Relaxed structures: P-4m2 Ga2AsP(112) [zincblende (110)] on F-43m ZrCoBi(110)

2 cells of Ga2AsP(112) on 3 of ZrCoBi(110), with [11-1] along [1-1-2]; the film is strained by −3.5% and −3.7% in the plane and +2.3% along its normal. The learned potential PET-MAD placed the film on the substrate, for up to three pairs of terminations. DFT then relaxed up to 6 Å on each side of the interface, with the rest of the substrate held and the rest of the film rigid, and the same atoms of each slab alone.

The interface (24 As, 33 Bi, 33 Co, 48 Ga, 24 P and 33 Zr atoms), relaxed in r2SCAN+rVV10:
195
Lattice="4.361 6.1675 0 -8.7221 6.1675 0 0 0 60.48" pbc="T T F"
Bi -0.003 3.041 6.923
Bi -4.364 9.208 6.923
Bi -0.003 9.208 6.923
Zr -4.364 6.137 7.296
Zr -0.003 6.137 7.296
Zr -4.364 12.304 7.296
Co -2.184 4.608 7.361
Co 2.177 4.608 7.361
Co -2.184 10.776 7.361
Co -0.003 1.503 9.298
Zr -2.181 3.105 9.252
Zr 2.18 3.105 9.252
Co -4.364 7.671 9.298
Co -0.003 7.671 9.298
Zr -2.181 9.273 9.252
Bi -6.544 6.199 9.397
Bi -2.183 6.199 9.397
Bi 2.178 6.199 9.397
Bi -0.001 3.071 11.48
Co -2.182 4.622 11.526
Co 2.179 4.622 11.526
Zr -4.361 6.151 11.529
Zr 0 6.151 11.529
Bi -4.362 9.239 11.48
Bi -0.001 9.239 11.48
Co -2.182 10.79 11.526
Zr -4.361 12.318 11.529
Co 0 1.542 13.674
Zr -2.18 3.084 13.674
Zr 2.181 3.084 13.674
Bi -6.542 6.168 13.674
Bi -2.181 6.168 13.674
Bi 2.18 6.168 13.674
Co -4.361 7.709 13.674
Co 0 7.709 13.674
Zr -2.18 9.251 13.674
Zr 0 0 15.854
Bi -4.361 3.084 15.854
Bi 0 3.084 15.854
Co -6.542 4.626 15.854
Co -2.18 4.626 15.854
Co 2.18 4.626 15.854
Zr -4.361 6.168 15.854
Zr 0 6.168 15.854
Bi -4.361 9.251 15.854
Co 0 1.542 18.035
Zr -2.18 3.084 18.035
Zr 2.181 3.084 18.035
Bi -6.542 6.168 18.035
Bi -2.181 6.168 18.035
Bi 2.18 6.168 18.035
Co -4.361 7.709 18.035
Co 0 7.709 18.035
Zr -2.18 9.251 18.035
Zr 0 0 20.215
Bi -4.361 3.084 20.215
Bi 0 3.084 20.215
Co -6.542 4.626 20.215
Co -2.18 4.626 20.215
Co 2.18 4.626 20.215
Zr -4.361 6.168 20.215
Zr 0 6.168 20.215
Bi -4.361 9.251 20.215
Co 0 1.542 22.396
Zr -2.18 3.084 22.396
Zr 2.181 3.084 22.396
Bi -6.542 6.168 22.396
Bi -2.181 6.168 22.396
Bi 2.18 6.168 22.396
Co -4.361 7.709 22.396
Co 0 7.709 22.396
Zr -2.18 9.251 22.396
Zr -4.357 6.175 24.547
Co -2.194 10.787 24.538
Bi 0.048 3.087 24.572
Co -2.175 4.61 24.55
Co 2.18 4.657 24.632
Zr 0.03 6.158 24.602
Zr 4.322 6.179 24.598
Bi -0.018 9.244 24.551
Bi -4.409 9.265 24.57
Zr -2.157 3.058 26.621
Bi -6.538 6.192 26.67
Bi -2.219 6.177 26.731
Co -0.003 7.636 26.743
Zr -2.24 9.238 26.677
Co 0.03 1.576 26.776
Co -4.391 7.752 26.752
Zr 2.164 3.106 26.891
Bi 2.227 6.164 26.942
Bi -4.344 3.174 28.627
Co -6.475 4.689 28.804
Bi -0.282 3.108 28.948
Co -2.295 4.732 28.856
Zr -4.461 6.231 28.936
Bi -4.259 9.277 28.997
Zr -8.348 6.22 29.135
Zr -0.151 6.186 29.062
Co 2.075 4.734 29.162
Ga -5.642 4.512 31.047
As -3.08 5.182 31.039
P 3.268 5.446 31.101
P -0.775 8.127 31.061
Ga -3.077 7.632 31.187
As -7.025 7.826 31.206
Ga 1.31 4.071 31.273
Ga -0.731 1.565 31.441
Ga 0.259 7.474 33.068
Ga -4.31 10.677 33.055
P -1.993 2.25 33.243
Ga -2.139 4.57 33.236
P -6.388 5.008 33.246
As 0.195 5.085 33.169
As -4.15 8.292 33.249
Ga -6.316 7.298 33.393
Ga -0.925 1.385 35.179
P 1.289 2.067 35.231
Ga -5.298 4.347 35.199
P -3.141 5.221 35.237
As 3.445 5.177 35.183
As -0.816 8.15 35.169
Ga 1.209 4.387 35.263
Ga -3.107 7.54 35.276
As -1.988 2.071 37.223
Ga -2.015 4.438 37.182
As -6.349 5.155 37.223
P 0.181 5.169 37.226
Ga -6.376 7.522 37.182
P -4.181 8.252 37.226
Ga 0.127 7.483 37.266
Ga -4.234 10.567 37.266
As 1.278 2.063 39.228
Ga 1.25 4.431 39.188
As -3.083 5.147 39.228
P 3.446 5.161 39.232
Ga -3.111 7.514 39.188
P -0.915 8.245 39.232
Ga -0.969 1.308 39.272
Ga -5.33 4.392 39.272
P -2.011 2.069 41.237
As 0.182 5.139 41.234
P -6.372 5.153 41.237
Ga 0.154 7.506 41.193
As -4.179 8.223 41.234
Ga -4.207 10.59 41.193
Ga -2.065 4.384 41.277
Ga -6.426 7.467 41.277
Ga -0.941 1.331 43.199
P 1.254 2.061 43.243
Ga -5.303 4.415 43.199
P -3.107 5.145 43.243
As 3.447 5.131 43.239
As -0.914 8.215 43.239
Ga 1.201 4.376 43.282
Ga -3.16 7.46 43.282
As -2.01 2.039 45.244
Ga -2.037 4.407 45.204
As -6.371 5.123 45.244
P 0.158 5.137 45.248
Ga -6.398 7.49 45.204
P -4.203 8.221 45.248
Ga 0.105 7.452 45.288
Ga -4.256 10.535 45.288
As 1.255 2.031 47.25
Ga 1.228 4.399 47.209
As -3.106 5.115 47.25
Ga -3.133 7.483 47.209
Ga -0.991 1.276 47.293
Ga -5.352 4.36 47.293
P 3.424 5.129 47.254
P -0.938 8.213 47.254
Ga 0.14 7.481 49.199
Ga -4.221 10.565 49.199
P -2.013 2.025 49.28
Ga -2.051 4.342 49.258
P -6.374 5.109 49.28
As 0.197 5.105 49.273
Ga -6.412 7.426 49.258
As -4.164 8.188 49.273
P 1.244 2.027 51.207
P -3.118 5.11 51.207
As 3.442 5.128 51.241
As -0.919 8.212 51.241
Ga -0.974 1.346 51.326
Ga -5.335 4.43 51.326
Ga 1.198 4.338 51.372
Ga -3.163 7.422 51.372
Ga -1.761 4.173 52.832
Ga -6.122 7.256 52.832
Ga 0.479 7.179 52.871
Ga -3.882 10.263 52.871
P 0.285 4.98 53.461
P -4.076 8.064 53.461
As -1.817 1.927 53.582
As -6.178 5.011 53.582

The strained slab of P-4m2 Ga2AsP(112) [zincblende (110)] alone (24 As, 48 Ga and 24 P atoms), relaxed in r2SCAN+rVV10:
96
Lattice="4.361 6.1675 0 -8.7221 6.1675 0 0 0 35.84" pbc="T T F"
As -2.955 4.978 6.56
As -7.316 8.062 6.56
P 3.588 5.079 6.681
P -0.773 8.163 6.681
Ga -0.699 1.11 7.32
Ga 1.586 4.147 7.276
Ga -5.06 4.194 7.32
Ga -2.776 7.231 7.276
Ga -2.131 4.399 8.824
Ga -6.492 7.483 8.824
Ga 0.138 7.513 8.766
Ga -4.223 10.596 8.766
P -2.029 2.078 8.943
As 0.147 5.128 8.905
P -6.39 5.162 8.943
As -4.214 8.212 8.905
Ga -0.945 1.324 10.893
P 1.253 2.059 10.871
Ga -5.306 4.408 10.893
P -3.108 5.143 10.871
As 3.444 5.114 10.867
As -0.917 8.198 10.867
Ga 1.181 4.378 10.96
Ga -3.18 7.462 10.96
As -2.029 2.055 12.903
Ga -2.056 4.422 12.862
As -6.39 5.139 12.903
P 0.14 5.153 12.906
Ga -6.417 7.506 12.862
Ga 0.086 7.467 12.946
P -4.221 8.236 12.906
Ga -4.275 10.551 12.946
As 1.237 2.047 14.908
Ga 1.209 4.415 14.868
As -3.124 5.131 14.908
P 3.405 5.145 14.912
Ga -3.152 7.498 14.868
P -0.956 8.229 14.912
Ga -1.01 1.292 14.952
Ga -5.371 4.376 14.952
P -2.052 2.053 16.917
P -6.413 5.137 16.917
As 0.141 5.123 16.914
Ga 0.113 7.49 16.873
As -4.22 8.207 16.914
Ga -4.248 10.574 16.873
Ga -2.106 4.368 16.957
Ga -6.467 7.451 16.957
Ga -0.982 1.315 18.879
P 1.213 2.045 18.923
Ga -5.343 4.399 18.879
P -3.148 5.129 18.923
As 3.406 5.115 18.919
As -0.955 8.199 18.919
Ga 1.16 4.36 18.962
Ga -3.202 7.444 18.962
As -2.051 2.023 20.924
Ga -2.078 4.391 20.884
As -6.412 5.107 20.924
P 0.117 5.121 20.928
Ga -6.439 7.475 20.884
P -4.244 8.205 20.928
Ga 0.064 7.436 20.968
Ga -4.297 10.519 20.968
As 1.214 2.015 22.93
Ga 1.187 4.383 22.889
As -3.147 5.099 22.93
P 3.383 5.113 22.933
Ga -3.174 7.467 22.889
P -0.979 8.197 22.933
Ga -1.032 1.26 22.973
Ga -5.393 4.344 22.973
Ga -2.092 4.326 24.938
Ga -6.453 7.41 24.938
Ga 0.099 7.465 24.879
Ga -4.262 10.549 24.879
P -2.054 2.009 24.96
P -6.415 5.093 24.96
As 0.156 5.089 24.953
As -4.205 8.172 24.953
P 1.202 2.011 26.887
P -3.158 5.094 26.887
As 3.401 5.112 26.921
As -0.96 8.196 26.921
Ga -1.015 1.33 27.006
Ga -5.376 4.414 27.006
Ga 1.157 4.322 27.052
Ga -3.204 7.406 27.052
Ga -1.802 4.157 28.512
Ga -6.163 7.24 28.512
Ga 0.438 7.163 28.551
Ga -3.923 10.247 28.551
P 0.244 4.964 29.14
P -4.117 8.048 29.14
As -1.858 1.911 29.262
As -6.219 4.995 29.262
